Relaxed structures: Fm-3m ThSe(100) on Pnma NiSi(111)

9 cells of ThSe(100) on 4 of NiSi(111), with [011] along [1-10]; the film is strained by +0.0% and −4.0% in the plane and +1.0% along its normal. The learned potential PET-MAD placed the film on the substrate, for up to three pairs of terminations. DFT then relaxed up to 6 Å on each side of the interface, with the rest of the substrate held and the rest of the film rigid, and the same atoms of each slab alone.

The interface (80 Ni, 36 Se, 80 Si and 36 Th atoms), relaxed in r2SCAN+rVV10:
232
Lattice="12.1952 0 0 -3.6339 12.4527 0 0 0 38.4" pbc="T T F"
Si 3.081 2.707 7.637
Si 9.179 2.707 7.637
Si 1.264 8.934 7.637
Si 7.362 8.934 7.637
Si 0.781 0.235 7.817
Si 6.879 0.235 7.817
Ni 4.714 1.145 7.829
Ni 10.812 1.145 7.829
Si 1.303 5.717 7.806
Si 7.401 5.717 7.806
Si -1.036 6.461 7.817
Si 5.062 6.461 7.817
Ni 2.897 7.371 7.829
Ni 8.995 7.371 7.829
Si -0.514 11.944 7.806
Si 5.584 11.944 7.806
Ni 3.524 4.868 8.079
Ni 9.622 4.868 8.079
Ni 1.707 11.094 8.079
Ni 7.805 11.094 8.079
Si -0.727 3.432 8.208
Si 5.37 3.432 8.208
Si -2.544 9.659 8.208
Si 3.553 9.659 8.208
Ni 1.428 3.71 8.945
Ni 7.525 3.71 8.945
Ni -0.389 9.936 8.945
Ni 5.708 9.936 8.945
Ni 2.388 1.226 9.266
Ni 8.485 1.226 9.266
Ni 0.57 7.452 9.266
Ni 6.668 7.452 9.266
Si 4.646 1.576 10.01
Si 10.744 1.576 10.01
Si 2.829 7.802 10.01
Si 8.927 7.802 10.01
Ni 0.241 0.023 10.178
Ni 6.338 0.023 10.178
Ni -1.576 6.249 10.178
Ni 4.521 6.249 10.178
Si 3.125 4.47 10.325
Si 9.223 4.47 10.325
Si 1.308 10.696 10.325
Si 7.406 10.696 10.325
Si 0.68 5.456 10.36
Si 6.778 5.456 10.36
Si -1.137 11.682 10.36
Si 4.961 11.682 10.36
Ni -0.721 3.718 10.576
Ni 5.376 3.718 10.576
Ni -2.538 9.944 10.576
Ni 3.56 9.944 10.576
Si 0.983 2.192 10.723
Si 7.081 2.192 10.723
Si -0.834 8.418 10.723
Si 5.264 8.418 10.723
Ni 3.217 2.489 11.495
Ni 9.315 2.489 11.495
Ni 1.4 8.715 11.495
Ni 7.498 8.715 11.495
Ni 4.185 0.007 11.73
Ni 10.283 0.007 11.73
Ni 2.368 6.234 11.73
Ni 8.466 6.234 11.73
Si 0.335 0.31 12.458
Si 6.433 0.31 12.458
Si -1.482 6.536 12.458
Si 4.616 6.536 12.458
Ni 0.227 5.009 12.669
Ni 6.324 5.009 12.669
Ni -1.59 11.235 12.669
Ni 4.508 11.235 12.669
Si 4.916 3.246 12.812
Si 11.014 3.246 12.812
Si 3.099 9.472 12.812
Si 9.196 9.472 12.812
Si 2.475 4.249 12.871
Si 8.573 4.249 12.871
Si 0.658 10.476 12.871
Si 6.756 10.476 12.871
Ni 1.067 2.486 13.014
Ni 7.164 2.486 13.014
Ni -0.75 8.712 13.014
Ni 5.347 8.712 13.014
Si 2.776 0.959 13.226
Si 8.873 0.959 13.226
Si 0.959 7.185 13.226
Si 7.056 7.185 13.226
Ni 5.007 1.252 13.914
Ni 11.107 1.264 13.925
Ni 9.309 7.489 13.939
Ni 3.215 7.502 13.955
Ni 4.194 4.998 14.203
Ni 10.281 5.002 14.209
Ni 2.39 11.21 14.196
Ni 8.46 11.247 14.182
Si 0.347 5.342 14.934
Si 6.406 5.319 14.986
Si -1.502 11.501 14.964
Si 4.633 11.475 14.977
Ni 2.036 3.782 15.124
Ni 8.109 3.773 15.169
Ni 0.224 9.984 15.15
Ni 6.376 9.989 15.232
Si 6.705 1.998 15.288
Si 0.596 2.075 15.283
Si 4.263 2.995 15.334
Si 10.318 3.002 15.336
Si -1.159 8.215 15.318
Si 8.621 9.247 15.318
Si 4.918 8.217 15.381
Si 2.481 9.247 15.444
Ni 2.864 1.231 15.509
Ni 8.946 1.235 15.52
Ni 1.086 7.47 15.547
Ni 7.169 7.469 15.526
Si 0.952 12.159 15.614
Si 2.805 5.959 15.678
Si 8.884 5.954 15.694
Si 7.064 12.229 15.679
Ni 0.729 0.114 16.367
Ni 3.208 12.449 16.422
Ni -1.047 6.229 16.471
Ni 5.011 6.202 16.542
Ni -0.21 3.815 16.585
Ni 5.917 3.741 16.672
Ni -1.93 10.001 16.769
Ni 4.181 9.977 16.764
Si 2.169 4.096 17.375
Si 0.359 10.419 17.436
Si 8.175 4.142 17.46
Ni 8.038 8.949 17.528
Si 6.474 10.608 17.471
Ni 3.833 2.558 17.612
Ni 9.868 2.667 17.595
Si 6.034 1.744 17.736
Si -1.932 7.904 17.725
Ni 4.625 0.053 17.836
Si -0.077 1.971 17.835
Ni 2.006 8.868 17.788
Ni 10.714 0.273 17.946
Si 2.347 0.843 17.887
Si 8.442 0.914 17.923
Ni 2.701 6.261 17.883
Ni 8.77 6.348 17.94
Si 4.128 7.947 17.919
Si 6.643 7.149 17.956
Si 0.544 7.137 18.088
Si 8.871 11.256 18.171
Si 10.571 4.81 18.276
Si 2.759 11.032 18.32
Si 4.432 4.682 18.35
Ni 0.564 5.025 18.595
Ni 6.59 5.093 18.675
Ni 5.809 9.017 18.785
Ni -0.412 8.98 18.9
Ni 4.89 11.343 18.875
Ni -1.111 11.323 18.968
Ni 7.513 2.647 19.095
Ni 1.652 2.671 19.076
Th 8.94 9.089 20.092
Th 4.366 1.083 20.261
Th 0.327 0.773 20.587
Th 8.565 5.032 20.555
Th 8.546 0.714 21
Th 4.566 9.334 20.999
Th 0.481 5.044 21.152
Se 2.642 7.059 21.172
Th 0.67 9.141 21.195
Se 6.565 2.874 21.252
Se 10.583 2.885 21.328
Se 2.497 2.965 21.305
Th 4.715 5.089 21.423
Se -1.578 7.081 21.39
Se 6.793 7.31 21.371
Se 7.04 11.069 21.373
Se -1.241 11.383 21.357
Se 2.454 11.502 21.424
Th 2.476 2.975 24.227
Th 6.525 2.994 24.205
Th 6.632 7.012 24.226
Th 2.596 7.075 24.17
Th 2.795 11.223 24.247
Th 6.758 11.23 24.24
Se 0.372 0.839 24.282
Se 8.489 0.906 24.307
Th 10.635 2.942 24.251
Se 8.682 5.024 24.341
Th -1.396 7.121 24.258
Th -1.31 11.201 24.267
Se 4.432 0.857 24.427
Se 0.506 5.012 24.395
Se 4.721 9.124 24.354
Se 8.746 9.147 24.432
Se 0.678 9.182 24.385
Se 4.536 5.009 24.521
Se 2.463 2.927 27.142
Se 6.528 2.927 27.142
Se 10.593 2.927 27.142
Se -1.458 7.078 27.142
Se 2.607 7.078 27.142
Se 6.672 7.078 27.142
Se -1.315 11.229 27.142
Se 2.75 11.229 27.142
Se 6.815 11.229 27.142
Th 0.357 0.852 27.585
Th 4.422 0.852 27.585
Th 8.487 0.852 27.585
Th 0.501 5.003 27.585
Th 4.566 5.003 27.585
Th 8.631 5.003 27.585
Th 0.645 9.154 27.585
Th 4.71 9.154 27.585
Th 8.775 9.154 27.585
Th 2.451 2.896 30.04
Th 6.516 2.896 30.04
Th 10.581 2.896 30.04
Th -1.47 7.047 30.04
Th 2.595 7.047 30.04
Th 6.66 7.047 30.04
Th -1.327 11.198 30.04
Th 2.738 11.198 30.04
Th 6.803 11.198 30.04
Se 0.347 0.822 30.721
Se 4.412 0.822 30.721
Se 8.477 0.822 30.721
Se 0.49 4.973 30.721
Se 4.555 4.973 30.721
Se 8.62 4.973 30.721
Se 0.634 9.124 30.721
Se 4.699 9.124 30.721
Se 8.764 9.124 30.721

The strained slab of Fm-3m ThSe(100) alone (36 Se and 36 Th atoms), relaxed in r2SCAN+rVV10:
72
Lattice="12.1952 0 0 -3.6339 12.4527 0 0 0 23.04" pbc="T T F"
Se 2.57 3.002 6.643
Se 6.635 3.002 6.643
Se 10.7 3.002 6.643
Se -1.351 7.153 6.643
Se 2.714 7.153 6.643
Se 6.779 7.153 6.643
Se -1.207 11.304 6.643
Se 2.858 11.304 6.643
Se 6.923 11.304 6.643
Th 0.466 0.927 7.372
Th 4.531 0.927 7.372
Th 8.596 0.927 7.372
Th 0.61 5.078 7.372
Th 4.675 5.078 7.372
Th 8.74 5.078 7.372
Th 0.753 9.229 7.372
Th 4.818 9.229 7.372
Th 8.883 9.229 7.372
Th 2.572 3.008 9.832
Th 6.637 3.008 9.832
Th 10.703 3.008 9.832
Th -1.349 7.159 9.832
Th 2.716 7.159 9.832
Th 6.781 7.159 9.832
Th -1.205 11.31 9.832
Th 2.86 11.31 9.832
Th 6.925 11.31 9.832
Se 0.468 0.933 10.327
Se 4.533 0.933 10.327
Se 8.598 0.933 10.327
Se 0.612 5.084 10.327
Se 4.677 5.084 10.327
Se 8.742 5.084 10.327
Se 0.756 9.235 10.327
Se 4.821 9.235 10.327
Se 8.886 9.235 10.327
Se 2.574 3.009 12.871
Se 6.639 3.009 12.871
Se 10.704 3.009 12.871
Se -1.347 7.16 12.871
Se 2.718 7.16 12.871
Se 6.783 7.16 12.871
Se -1.204 11.31 12.871
Se 2.861 11.31 12.871
Se 6.926 11.31 12.871
Th 0.468 0.934 13.314
Th 4.533 0.934 13.314
Th 8.598 0.934 13.314
Th 0.612 5.085 13.314
Th 4.677 5.085 13.314
Th 8.742 5.085 13.314
Th 0.756 9.236 13.314
Th 4.821 9.236 13.314
Th 8.886 9.236 13.314
Th 2.562 2.977 15.768
Th 6.627 2.977 15.768
Th 10.692 2.977 15.768
Th -1.359 7.128 15.768
Th 2.706 7.128 15.768
Th 6.771 7.128 15.768
Th -1.216 11.279 15.768
Th 2.849 11.279 15.768
Th 6.914 11.279 15.768
Se 0.458 0.903 16.45
Se 4.523 0.903 16.45
Se 8.588 0.903 16.45
Se 0.601 5.054 16.45
Se 4.667 5.054 16.45
Se 8.731 5.054 16.45
Se 0.745 9.205 16.45
Se 4.81 9.205 16.45
Se 8.875 9.205 16.45

The interface (80 Ni, 36 Se, 80 Si and 36 Th atoms), relaxed in r2SCAN+rVV10:
232
Lattice="12.1952 0 0 -3.6339 12.4527 0 0 0 38.4" pbc="T T F"
Ni 2.74 0.942 7.507
Ni 8.837 0.942 7.507
Ni 0.923 7.168 7.507
Ni 7.02 7.168 7.507
Si 4.907 1.406 7.797
Si 11.004 1.406 7.797
Si 3.09 7.633 7.797
Si 9.187 7.633 7.797
Si 0.888 5.046 7.983
Si 6.986 5.046 7.983
Si -0.929 11.272 7.983
Si 5.169 11.272 7.983
Si 3.219 4.424 8.126
Si 9.316 4.424 8.126
Ni -1.302 6.068 8.116
Ni 4.796 6.068 8.116
Si 1.402 10.65 8.126
Si 7.499 10.65 8.126
Ni -3.119 12.294 8.116
Ni 2.979 12.294 8.116
Ni -0.696 3.553 8.378
Ni 5.401 3.553 8.378
Ni -2.513 9.779 8.378
Ni 3.584 9.779 8.378
Si 1.106 2.139 8.453
Si 7.204 2.139 8.453
Si -0.711 8.365 8.453
Si 5.387 8.365 8.453
Ni 3.313 2.45 9.315
Ni 9.411 2.45 9.315
Ni 1.496 8.677 9.315
Ni 7.594 8.677 9.315
Ni 2.422 6.186 9.524
Ni 8.52 6.186 9.524
Ni 0.605 12.412 9.524
Ni 6.703 12.412 9.524
Si 0.356 0.308 10.275
Si 6.454 0.308 10.275
Si -1.461 6.534 10.275
Si 4.637 6.534 10.275
Ni 0.259 5 10.422
Ni 6.357 5 10.422
Ni -1.558 11.226 10.422
Ni 4.54 11.226 10.422
Si 4.959 3.247 10.633
Si 11.057 3.247 10.633
Si 2.502 4.207 10.637
Si 8.6 4.207 10.637
Si 3.142 9.473 10.633
Si 9.24 9.473 10.633
Si 0.685 10.433 10.637
Si 6.783 10.433 10.637
Ni 1.093 2.459 10.806
Ni 7.19 2.459 10.806
Ni -0.724 8.685 10.806
Ni 5.373 8.685 10.806
Si 2.802 0.918 10.995
Si 8.9 0.918 10.995
Si 0.985 7.145 10.995
Si 7.083 7.145 10.995
Ni 5.034 1.245 11.749
Ni 11.132 1.245 11.749
Ni 3.217 7.471 11.749
Ni 9.315 7.471 11.749
Ni 4.192 4.991 12.013
Ni 10.29 4.991 12.013
Ni 2.376 11.217 12.013
Ni 8.473 11.217 12.013
Si 0.335 5.287 12.72
Si 6.432 5.287 12.72
Si -1.482 11.514 12.72
Si 4.616 11.514 12.72
Ni 2.044 3.76 12.931
Ni 8.141 3.76 12.931
Ni 0.227 9.986 12.931
Ni 6.324 9.986 12.931
Si 0.635 1.997 13.074
Si 6.733 1.997 13.074
Si 4.292 3 13.134
Si 10.39 3 13.134
Si -1.182 8.223 13.074
Si 4.916 8.223 13.074
Si 2.475 9.226 13.134
Si 8.573 9.226 13.134
Ni 2.883 1.237 13.277
Ni 8.981 1.237 13.277
Ni 1.067 7.463 13.277
Ni 7.164 7.463 13.277
Si 2.776 5.936 13.488
Si 8.873 5.936 13.488
Si 0.959 12.162 13.488
Si 7.056 12.162 13.488
Ni 0.742 0.018 14.212
Ni 6.835 0.007 14.2
Ni -1.062 6.243 14.22
Ni 5.02 6.236 14.203
Ni -1.922 10.004 14.447
Ni 6 3.747 14.473
Ni -0.107 3.772 14.461
Ni 4.192 9.984 14.46
Si 8.257 4.043 15.224
Si 2.138 4.061 15.222
Si 0.315 10.294 15.231
Si 6.454 10.26 15.231
Ni 3.845 2.537 15.43
Ni 2.027 8.766 15.396
Ni 9.954 2.512 15.458
Ni 8.177 8.733 15.486
Si 8.531 0.746 15.586
Si 2.428 0.801 15.59
Si 6.083 1.748 15.617
Si 0.003 1.779 15.591
Si 0.623 7.02 15.621
Si 6.752 6.952 15.561
Si -1.769 8.006 15.561
Si 4.283 8.002 15.608
Ni 2.894 6.241 15.747
Ni 9.003 6.223 15.773
Ni 1.043 12.45 15.778
Ni 7.164 12.45 15.784
Si 4.599 4.685 15.983
Si 10.686 4.69 15.983
Si 2.784 10.941 15.956
Si 8.881 10.938 15.964
Ni 6.844 4.917 16.731
Ni 0.716 5.001 16.703
Ni 5.031 11.205 16.703
Ni -1.084 11.288 16.691
Ni 5.957 8.733 16.936
Ni 1.665 2.529 16.964
Ni 7.754 2.485 16.954
Ni -0.149 8.782 17.02
Si 2.074 9.15 17.68
Ni 11.72 1.477 17.805
Si 3.926 2.747 17.783
Si 9.967 2.889 17.771
Ni 9.826 7.721 17.758
Si 8.147 9.198 17.783
Ni 5.673 1.294 17.901
Si 5.993 6.641 17.901
Ni 3.86 7.627 17.94
Si 2.382 5.926 17.999
Si 7.878 0.51 18.133
Si 1.747 0.619 18.159
Ni 4.528 4.986 18.213
Ni 10.608 5.206 18.203
Si 8.406 6.056 18.151
Si 0.047 6.761 18.17
Ni 2.767 11.285 18.222
Ni 8.783 11.431 18.162
Si 6.564 12.361 18.179
Si 0.474 12.204 18.259
Si -1.671 9.905 18.428
Si 6.257 3.43 18.542
Si 4.464 9.781 18.514
Si 0.137 3.602 18.552
Ni 2.332 3.922 18.85
Ni 8.41 3.984 18.875
Ni 6.579 10.258 18.903
Ni 0.593 10.128 19.125
Th 2.255 7.671 20.284
Th 6.359 7.982 20.324
Th -1.687 7.687 20.375
Th 10.275 3.666 20.827
Th -1.542 11.808 20.83
Th 2.441 11.938 20.865
Se 8.225 1.508 21.282
Se 4.132 1.561 21.337
Th 6.523 11.768 21.29
Se 0.069 1.46 21.367
Th 2.158 3.647 21.383
Th 6.299 3.682 21.533
Se 0.2 5.814 21.544
Se 4.313 5.905 21.496
Se 8.324 5.948 21.54
Se 0.425 9.638 21.489
Se 8.622 9.669 21.517
Se 4.225 9.684 21.614
Th 0.096 1.527 24.323
Th 8.197 1.546 24.276
Th 4.152 1.56 24.31
Se -1.578 11.906 24.32
Se 10.324 3.598 24.395
Th 4.274 5.622 24.384
Th 8.304 5.61 24.395
Th 0.24 5.655 24.424
Th 0.378 9.852 24.414
Th 4.486 9.893 24.444
Th 8.481 9.87 24.399
Se 2.469 11.911 24.405
Se 6.546 11.954 24.495
Se 2.176 3.587 24.562
Se 6.232 3.576 24.647
Se -1.751 7.749 24.557
Se 6.387 7.744 24.557
Se 2.35 7.768 24.575
Se 0.076 1.51 27.285
Se 4.141 1.51 27.285
Se 8.206 1.51 27.285
Se 0.22 5.661 27.285
Se 4.285 5.661 27.285
Se 8.35 5.661 27.285
Se 0.364 9.812 27.285
Se 4.429 9.812 27.285
Se 8.494 9.812 27.285
Th 2.179 3.586 27.729
Th 6.244 3.586 27.729
Th 10.309 3.586 27.729
Th -1.742 7.737 27.729
Th 2.323 7.737 27.729
Th 6.388 7.737 27.729
Th -1.598 11.887 27.729
Th 2.467 11.887 27.729
Th 6.532 11.887 27.729
Th 0.064 1.478 30.183
Th 4.129 1.478 30.183
Th 8.194 1.478 30.183
Th 0.208 5.629 30.183
Th 4.273 5.629 30.183
Th 8.338 5.629 30.183
Th 0.352 9.78 30.183
Th 4.417 9.78 30.183
Th 8.482 9.78 30.183
Se 2.169 3.555 30.864
Se 6.234 3.555 30.864
Se 10.299 3.555 30.864
Se -1.753 7.706 30.864
Se 2.312 7.706 30.864
Se 6.378 7.706 30.864
Se -1.609 11.857 30.864
Se 2.456 11.857 30.864
Se 6.521 11.857 30.864

The interface (80 Ni, 36 Se, 80 Si and 36 Th atoms), relaxed in r2SCAN+rVV10:
232
Lattice="12.1952 0 0 -3.6339 12.4527 0 0 0 38.4" pbc="T T F"
Ni 1.601 3.507 7.304
Ni 7.699 3.507 7.304
Ni -0.216 9.733 7.304
Ni 5.882 9.733 7.304
Ni 2.669 1.095 7.7
Ni 8.767 1.095 7.7
Ni 0.852 7.321 7.7
Ni 6.949 7.321 7.7
Si 4.823 1.474 8.064
Si 10.921 1.474 8.064
Si 3.006 7.7 8.064
Si 9.104 7.7 8.064
Si 3.239 4.412 8.418
Si 9.337 4.412 8.418
Si 0.762 5.252 8.364
Si 6.86 5.252 8.364
Ni -1.395 6.112 8.432
Ni 4.702 6.112 8.432
Si 1.422 10.638 8.418
Si 7.52 10.638 8.418
Si -1.055 11.479 8.364
Si 5.043 11.479 8.364
Ni -3.212 12.338 8.432
Ni 2.885 12.338 8.432
Ni -0.702 3.598 8.72
Ni 5.396 3.598 8.72
Ni -2.519 9.825 8.72
Ni 3.579 9.825 8.72
Si 1.026 2.068 8.856
Si 7.123 2.068 8.856
Si -0.791 8.295 8.856
Si 5.306 8.295 8.856
Ni 3.312 2.448 9.657
Ni 9.41 2.448 9.657
Ni 1.495 8.675 9.657
Ni 7.593 8.675 9.657
Ni 2.393 6.184 9.785
Ni 8.491 6.184 9.785
Ni 0.576 12.41 9.785
Ni 6.674 12.41 9.785
Si 0.337 0.284 10.622
Si 6.435 0.284 10.622
Si -1.48 6.51 10.622
Si 4.617 6.51 10.622
Ni 0.26 5.004 10.761
Ni 6.358 5.004 10.761
Ni -1.557 11.231 10.761
Ni 4.541 11.231 10.761
Si 2.504 4.221 10.95
Si 8.602 4.221 10.95
Si 0.687 10.447 10.95
Si 6.785 10.447 10.95
Si 4.96 3.248 10.957
Si 11.057 3.248 10.957
Si 3.143 9.474 10.957
Si 9.241 9.474 10.957
Ni 1.095 2.46 11.13
Ni 7.192 2.46 11.13
Ni -0.722 8.687 11.13
Ni 5.375 8.687 11.13
Si 2.808 0.916 11.32
Si 8.906 0.916 11.32
Si 0.991 7.143 11.32
Si 7.089 7.143 11.32
Ni 5.029 1.247 12.075
Ni 11.126 1.247 12.075
Ni 3.212 7.473 12.075
Ni 9.309 7.473 12.075
Ni 4.19 4.987 12.344
Ni 10.288 4.987 12.344
Ni 2.373 11.213 12.344
Ni 8.471 11.213 12.344
Si 0.335 5.287 13.049
Si 6.432 5.287 13.049
Si -1.482 11.514 13.049
Si 4.616 11.514 13.049
Ni 2.044 3.76 13.26
Ni 8.141 3.76 13.26
Ni 0.227 9.986 13.26
Ni 6.324 9.986 13.26
Si 0.635 1.997 13.403
Si 6.733 1.997 13.403
Si -1.182 8.223 13.403
Si 4.916 8.223 13.403
Si 4.292 3 13.463
Si 10.39 3 13.463
Si 2.475 9.226 13.463
Si 8.573 9.226 13.463
Ni 2.883 1.237 13.606
Ni 8.981 1.237 13.606
Ni 1.067 7.463 13.606
Ni 7.164 7.463 13.606
Si 2.77 5.933 13.822
Si 8.883 5.926 13.848
Si 7.04 12.142 13.783
Si 0.952 12.157 13.854
Ni 0.739 0.016 14.536
Ni 6.837 0.004 14.543
Ni 5.02 6.232 14.535
Ni -1.053 6.247 14.559
Ni 5.999 3.746 14.786
Ni -0.096 3.777 14.788
Ni -1.925 10.007 14.794
Ni 4.184 9.978 14.769
Si 2.15 4.071 15.539
Si 6.481 10.21 15.538
Si 8.271 4 15.552
Si 0.283 10.306 15.615
Ni 3.847 2.529 15.737
Ni 2.033 8.781 15.732
Ni 9.982 2.508 15.819
Si 8.524 0.769 15.919
Si 0.037 1.779 15.902
Si 6.791 6.927 15.867
Si -1.748 8.017 15.926
Ni 8.209 8.733 15.873
Ni 10.798 0.012 15.997
Si 2.425 0.785 15.959
Si 6.088 1.763 15.977
Si 0.629 7.046 15.963
Si 4.282 8.008 15.961
Ni 4.677 0.004 16.142
Ni 2.897 6.239 16.089
Ni 9.034 6.207 16.12
Si 4.594 4.666 16.331
Si 10.706 4.677 16.318
Si 2.76 10.922 16.288
Si 8.9 10.949 16.336
Ni 5.009 11.189 16.906
Ni 6.851 4.865 17.015
Ni 0.76 5.048 17.037
Ni -1.019 11.334 17.213
Ni 7.802 2.454 17.33
Ni 1.675 2.6 17.31
Ni 6.019 8.681 17.266
Ni -0.103 8.789 17.385
Si 4.021 2.71 18.04
Si 2.152 9.143 18.047
Ni 11.674 1.436 18.071
Ni 9.807 7.72 18.115
Si 9.846 2.933 18.166
Si 6.045 6.563 18.197
Si 8.072 9.249 18.231
Si 6.709 12.025 18.161
Ni 5.787 1.232 18.264
Ni 3.951 7.601 18.3
Si 2.476 5.812 18.37
Si 8.433 5.933 18.411
Si 1.735 0.735 18.54
Ni 10.567 5.277 18.516
Ni 2.917 11.232 18.535
Si 8.046 0.445 18.561
Si -0.042 3.601 18.613
Ni 4.59 4.909 18.584
Si 0.099 6.795 18.555
Ni 8.841 11.441 18.555
Si 0.672 12.028 18.656
Si -1.71 9.803 18.793
Si 4.753 9.841 18.838
Si 6.36 3.395 18.897
Th 2.244 3.428 20.309
Th 2.261 7.67 20.593
Th 6.308 7.924 20.567
Th -1.687 7.597 20.793
Th 6.423 11.782 20.936
Th 10.386 3.647 20.961
Th -1.559 11.759 21.02
Th 2.457 12.002 21.1
Se 8.307 1.579 21.635
Se 0.067 1.449 21.727
Se 4.183 5.737 21.743
Se 8.29 5.756 21.712
Se 3.986 1.558 21.783
Se 0.412 5.532 21.775
Se 0.446 9.681 21.764
Se 8.459 9.691 21.776
Th 6.203 3.598 21.895
Se 4.271 9.725 21.901
Th 8.131 1.502 24.617
Se -1.576 11.888 24.577
Th 0.051 1.467 24.673
Th 4.197 1.548 24.673
Se 10.29 3.539 24.679
Th 0.181 5.627 24.695
Th 4.296 5.606 24.667
Th 8.305 5.591 24.657
Se -1.781 7.701 24.704
Th 0.332 9.771 24.698
Th 8.504 9.83 24.706
Se 2.429 11.842 24.72
Se 6.5 11.879 24.668
Se 2.312 7.696 24.833
Se 6.389 7.727 24.805
Th 4.417 9.812 24.753
Se 2.154 3.557 24.862
Se 6.242 3.578 24.966
Se 0.051 1.461 27.572
Se 4.117 1.461 27.572
Se 8.182 1.461 27.572
Se 0.195 5.612 27.572
Se 4.26 5.612 27.572
Se 8.325 5.612 27.572
Se 0.339 9.763 27.572
Se 4.404 9.763 27.572
Se 8.469 9.763 27.572
Th 2.155 3.537 28.015
Th 6.22 3.537 28.015
Th 10.285 3.537 28.015
Th -1.767 7.688 28.015
Th 2.298 7.688 28.015
Th 6.363 7.688 28.015
Th -1.623 11.839 28.015
Th 2.442 11.839 28.015
Th 6.507 11.839 28.015
Th 0.04 1.43 30.47
Th 4.105 1.43 30.47
Th 8.17 1.43 30.47
Th 0.183 5.581 30.47
Th 4.248 5.581 30.47
Th 8.313 5.581 30.47
Th 0.327 9.732 30.47
Th 4.392 9.732 30.47
Th 8.457 9.732 30.47
Se 2.144 3.507 31.151
Se 6.209 3.507 31.151
Se 10.274 3.507 31.151
Se -1.777 7.658 31.151
Se 2.288 7.658 31.151
Se 6.353 7.658 31.151
Se -1.634 11.808 31.151
Se 2.431 11.808 31.151
Se 6.496 11.808 31.151
